Relaxed structures: P-3m1 HfS2(0001) on P42/mnm SnO2(100)

5 cells of HfS2(0001) on 4 of SnO2(100), with [1-100] along [001]; the film is strained by +4.7% and +1.9% in the plane and −2.1% along its normal. The learned potential PET-MAD placed the film on the substrate, for up to three pairs of terminations. DFT then relaxed up to 6 Å on each side of the interface, with the rest of the substrate held and the rest of the film rigid, and the same atoms of each slab alone.

The strained slab of P-3m1 HfS2(0001) alone (20 Hf and 40 S atoms), relaxed in r2SCAN+rVV10:
60
Lattice="-6.4097 0 0 -3.2048 -9.5039 0 0 0 33.6" pbc="T T F"
S -3.187 -7.675 6.782
S -6.392 -5.774 6.783
S -3.186 -3.874 6.782
S -6.391 -1.972 6.781
S -3.187 -0.072 6.782
Hf -7.446 -7.676 8.161
Hf -4.24 -5.775 8.16
Hf -7.444 -3.875 8.16
Hf -4.241 -1.975 8.161
Hf -1.037 -0.074 8.161
S -5.3 -7.675 9.537
S -2.096 -5.773 9.538
S -5.301 -3.873 9.538
S -2.096 -1.972 9.537
S -5.3 -0.072 9.537
S -3.138 -7.672 12.534
S -6.342 -5.771 12.534
S -3.138 -3.87 12.534
S -6.342 -1.97 12.534
S -3.138 -0.069 12.534
Hf -7.4 -7.67 13.914
Hf -4.195 -5.77 13.914
Hf -7.4 -3.869 13.914
Hf -4.195 -1.968 13.914
Hf -0.99 -0.067 13.914
S -5.254 -7.671 15.293
S -2.049 -5.77 15.293
S -5.254 -3.869 15.293
S -2.049 -1.968 15.293
S -5.254 -0.068 15.293
S -3.138 -7.672 18.296
S -6.342 -5.771 18.296
S -3.138 -3.87 18.296
S -6.342 -1.97 18.296
S -3.138 -0.069 18.296
Hf -7.4 -7.67 19.676
Hf -4.195 -5.77 19.676
Hf -7.4 -3.869 19.676
Hf -4.195 -1.968 19.676
Hf -0.99 -0.067 19.676
S -5.254 -7.671 21.055
S -2.049 -5.77 21.055
S -5.254 -3.869 21.055
S -2.049 -1.968 21.055
S -5.254 -0.068 21.055
S -3.098 -7.667 24.066
S -6.303 -5.766 24.066
S -3.098 -3.865 24.066
S -6.303 -1.964 24.066
S -3.098 -0.064 24.066
Hf -7.362 -7.672 25.442
Hf -4.157 -5.771 25.442
Hf -7.362 -3.87 25.442
Hf -4.157 -1.969 25.442
Hf -0.953 -0.069 25.442
S -5.211 -7.666 26.819
S -2.006 -5.765 26.819
S -5.211 -3.865 26.819
S -2.006 -1.964 26.819
S -5.211 -0.063 26.819
